Relaxed crystal structures

Ba4Co2S4I5 (I4/m), relaxed in r2SCAN+rVV10:
{"group": "I4/m", "cell": {"a": 13.755, "c": 5.084}, "sites": [["Ba", "8h", 0.058, 0.2502, 0], ["Co", "4d", 0, 0.5, 0.25], ["S", "8h", 0.0998, 0.5845, 0], ["I", "2a", 0, 0, 0], ["I", "8h", 0.2966, 0.3671, 0]]}

Cs2CoI4 (Pnma), relaxed in r2SCAN+rVV10:
{"group": "Pnma", "cell": {"a": 10.792, "b": 8.158, "c": 14.148}, "sites": [["Cs", "4c", 0.1338, 0.25, 0.1033], ["Cs", "4c", 0.9758, 0.25, 0.6629], ["Co", "4c", 0.2368, 0.25, 0.4225], ["I", "4c", 0.9995, 0.25, 0.394], ["I", "4c", 0.3141, 0.25, 0.5948], ["I", "8d", 0.3298, 0.9928, 0.3462]]}

Rb2CoI4 (P21/m), relaxed in r2SCAN+rVV10:
{"group": "P2_1/m", "cell": {"a": 7.528, "b": 7.985, "c": 10.302, "beta": 109.83}, "sites": [["Rb", "2e", 0.1968, 0.25, 0.5369], ["Rb", "2e", 0.6981, 0.75, 0.9114], ["Co", "2e", 0.1954, 0.75, 0.2844], ["I", "2e", 0.3641, 0.75, 0.5505], ["I", "2e", 0.4173, 0.75, 0.1411], ["I", "4f", -0.0256, 0.0053, 0.2194]]}

CsNaCoI4 (I-4), relaxed in r2SCAN+rVV10:
{"group": "I-4", "cell": {"a": 8.05, "c": 9.251}, "sites": [["Co", "2a", 0, 0, 0], ["Cs", "2b", 0, 0, 0.5], ["Na", "2c", 0, 0.5, 0.25], ["I", "8g", 0.1943, 0.1842, 0.156]]}

CsNaCoI4 (I-4), relaxed in HSE06:
{"group": "I-4", "cell": {"a": 8.302, "c": 9.681}, "sites": [["Co", "2a", 0, 0, 0], ["Cs", "2b", 0, 0, 0.5], ["Na", "2c", 0, 0.5, 0.25], ["I", "8g", 0.1784, 0.1901, 0.154]]}

Cs3Co2I9 (P63/mmc), no spin, relaxed in r2SCAN+rVV10:
{"group": "P6_3/mmc", "cell": {"a": 7.91, "c": 19.736}, "sites": [["Cs", "2b", 0, 0, 0.25], ["Cs", "4f", "1/3", "2/3", 0.075], ["Co", "4f", "1/3", "2/3", 0.8355], ["I", "6h", 0.5162, 0.0324, 0.25], ["I", "12k", 0.8235, 0.647, 0.0909]]}

Cs7Co5I21 (F-43m), relaxed in r2SCAN+rVV10:
{"group": "F-43m", "cell": {"a": 17.486}, "sites": [["Cs", "24g", 0.0431, 0.25, 0.25], ["Cs", "4d", 0.75, 0.75, 0.75], ["Co", "4b", 0.5, 0.5, 0.5], ["Co", "16e", 0.9188, 0.9188, 0.9188], ["I", "16e", 0.0728, 0.0728, 0.0728], ["I", "48h", 0.9197, 0.9197, 0.7719], ["I", "16e", 0.4134, 0.4134, 0.4134], ["I", "4c", 0.25, 0.25, 0.25]]}

Cs4Co3I12 (P21/c), relaxed in r2SCAN+rVV10:
{"group": "P2_1/c", "cell": {"a": 10.321, "b": 13.533, "c": 10.424, "beta": 98.9}, "sites": [["Cs", "4e", 0.1346, 0.6612, 0.1231], ["Cs", "4e", 0.3806, 0.169, 0.8726], ["Co", "2a", 0, 0, 0], ["Co", "4e", 0.247, 0.0004, 0.2457], ["I", "4e", 0.1285, 0.159, 0.1278], ["I", "4e", 0.0094, 0.9195, 0.2446], ["I", "4e", 0.2475, 0.9206, 0.0103], ["I", "4e", 0.3572, 0.8412, 0.3549], ["I", "4e", 0.236, 0.0814, 0.4714], ["I", "4e", 0.4757, 0.0804, 0.2356]]}

Li6Co3I14 (P-1), relaxed in r2SCAN+rVV10:
{"group": "P-1", "cell": {"a": 9.124, "b": 9.245, "c": 9.209, "alpha": 71.65, "beta": 71.09, "gamma": 70.18}, "sites": [["Co", "1a", 0, 0, 0], ["Co", "2i", 0.7096, 0.4253, 0.8652], ["Li", "2i", 0.4488, 0.8595, 0.6847], ["Li", "2i", 0.7772, 0.0923, 0.6379], ["Li", "2i", 0.1442, 0.2775, 0.5702], ["I", "2i", 0.6893, 0.1301, 0.9643], ["I", "2i", 0.005, 0.3145, 0.8979], ["I", "2i", 0.4091, 0.5317, 0.8474], ["I", "2i", 0.755, 0.7131, 0.7638], ["I", "2i", 0.1015, 0.9576, 0.6827], ["I", "2i", 0.4585, 0.1706, 0.6282], ["I", "2i", 0.8023, 0.4013, 0.5699]]}

LiI (Fm-3m), no spin, relaxed in r2SCAN+rVV10:
{"group": "Fm-3m", "cell": {"a": 5.966}, "sites": [["Li", "4a", 0, 0, 0], ["I", "4b", 0.5, 0.5, 0.5]]}

Li10Co5I24 (P-1), relaxed in r2SCAN+rVV10:
{"group": "P-1", "cell": {"a": 10.806, "b": 10.628, "c": 10.774, "alpha": 86.61, "beta": 81.87, "gamma": 108.68}, "sites": [["Co", "1a", 0, 0, 0], ["Co", "2i", 0.2496, 0.9959, 0.2476], ["Co", "2i", 0.3336, 0.677, 0.3284], ["Li", "2i", 0.0799, 0.6627, 0.0803], ["Li", "2i", 0.1564, 0.3255, 0.1802], ["Li", "2i", 0.4155, 0.3188, 0.4135], ["Li", "2i", 0.6848, 0.6607, 0.2117], ["Li", "2i", 0.7583, 0.317, 0.2697], ["I", "2i", 0.254, 0.1391, 0.0331], ["I", "2i", 0.9991, 0.8553, 0.2231], ["I", "2i", 0.896, 0.1694, 0.1496], ["I", "2i", 0.4955, 0.1548, 0.247], ["I", "2i", 0.1591, 0.1485, 0.3903], ["I", "2i", 0.3445, 0.8312, 0.126], ["I", "2i", 0.2406, 0.8413, 0.4475], ["I", "2i", 0.0895, 0.5216, 0.3114], ["I", "2i", 0.5804, 0.8201, 0.3513], ["I", "2i", 0.4272, 0.5175, 0.1971], ["I", "2i", 0.3113, 0.5307, 0.5456], ["I", "2i", 0.8099, 0.5131, 0.0732]]}

Li6Co3I14 (P-1), relaxed in r2SCAN:
{"group": "P-1", "cell": {"a": 9.256, "b": 9.654, "c": 9.363, "alpha": 70.38, "beta": 70.71, "gamma": 68.56}, "sites": [["Co", "1a", 0, 0, 0], ["Co", "2i", 0.7096, 0.4246, 0.865], ["Li", "2i", 0.4508, 0.8611, 0.6846], ["Li", "2i", 0.779, 0.1099, 0.6294], ["Li", "2i", 0.146, 0.277, 0.5699], ["I", "2i", 0.6901, 0.1366, 0.9635], ["I", "2i", 0.0047, 0.3054, 0.8983], ["I", "2i", 0.4085, 0.5373, 0.8492], ["I", "2i", 0.7553, 0.702, 0.7631], ["I", "2i", 0.0999, 0.967, 0.6809], ["I", "2i", 0.4638, 0.1609, 0.6277], ["I", "2i", 0.799, 0.4068, 0.5713]]}

Li6Co3I14 (P-1), relaxed in r2SCAN+rVV10:
{"group": "P-1", "cell": {"a": 7.065, "b": 8.108, "c": 12.395, "alpha": 91.55, "beta": 84.01, "gamma": 73.54}, "sites": [["Co", "1a", 0, 0, 0], ["Co", "2i", 0.8597, 0.2814, 0.2845], ["Li", "2i", 0.7298, 0.5682, 0.5661], ["Li", "2i", 0.1617, 0.2167, 0.7326], ["Li", "2i", 0.5559, 0.8626, 0.8568], ["I", "2i", 0.7377, 0.3078, 0.0883], ["I", "2i", 0.1212, 0.9823, 0.2131], ["I", "2i", 0.2783, 0.1769, 0.9382], ["I", "2i", 0.595, 0.5784, 0.3499], ["I", "2i", 0.9891, 0.2469, 0.4782], ["I", "2i", 0.1201, 0.4512, 0.2253], ["I", "2i", 0.5985, 0.1169, 0.3536]]}

Li6Co3I14 (P2/m), relaxed in r2SCAN+rVV10:
{"group": "P2/m", "cell": {"a": 7.156, "b": 4.216, "c": 26.023, "beta": 93.42}, "sites": [["Co", "1a", 0, 0, 0], ["Co", "2m", 0.2469, 0, 0.3032], ["Li", "2m", 0.6578, 0, 0.1262], ["Li", "2n", 0.2097, 0.5, 0.127], ["Li", "2n", 0.804, 0.5, 0.2691], ["I", "2m", 0.32, 0, 0.0608], ["I", "2n", 0.8602, 0.5, 0.0629], ["I", "2m", 0.0632, 0, 0.2135], ["I", "2n", 0.5507, 0.5, 0.1851], ["I", "2m", 0.6057, 0, 0.3196], ["I", "2n", 0.1183, 0.5, 0.35], ["I", "2m", 0.5385, 0, 0.4494]]}

Li6Co3I14 (P-1), relaxed in r2SCAN+rVV10:
{"group": "P-1", "cell": {"a": 7.434, "b": 7.419, "c": 17.582, "alpha": 80.16, "beta": 95.27, "gamma": 120.05}, "sites": [["Co", "1a", 0, 0, 0], ["Co", "2i", 0.3241, 0.907, 0.2451], ["Li", "2i", 0.3211, 0.6455, -0.0001], ["Li", "2i", -0.0108, 0.2309, 0.2456], ["Li", "2i", 0.6599, 0.5805, 0.242], ["I", "2i", 0.3227, 0.9648, 0.0954], ["I", "2i", -0.0068, 0.2771, 0.0885], ["I", "2i", 0.6813, 0.6561, 0.0867], ["I", "2i", 0.6399, 0.878, 0.3058], ["I", "2i", 0.3324, 0.2077, 0.3029], ["I", "2i", 0.003, 0.5625, 0.3018], ["I", "2i", 0.0133, 0.1894, 0.4873]]}

CsNaCoI4 (Pnma), relaxed in r2SCAN+rVV10:
{"group": "Pnma", "cell": {"a": 15.489, "b": 11.116, "c": 6.888}, "sites": [["Na", "4a", 0, 0, 0], ["Cs", "4c", 0.2805, 0.25, 0.8207], ["Co", "4c", 0.0651, 0.25, 0.3518], ["I", "4c", 0.0409, 0.25, 0.7211], ["I", "4c", 0.411, 0.25, 0.2964], ["I", "8d", 0.1586, 0.0689, 0.2457]]}

CsNaCoI4 (P21), relaxed in r2SCAN+rVV10:
{"group": "P2_1", "cell": {"a": 7.257, "b": 8.008, "c": 10.158, "beta": 109.51}, "sites": [["Na", "2a", 0.2338, 0.22, 0.5563], ["Cs", "2a", 0.7539, 0.7441, 0.9341], ["Co", "2a", 0.1946, 0.7648, 0.3163], ["I", "2a", 0.4373, 0.8094, 0.5634], ["I", "2a", 0.3712, 0.7565, 0.1326], ["I", "2a", 0.947, 0.0082, 0.2753], ["I", "2a", 0.9844, 0.4988, 0.2835]]}
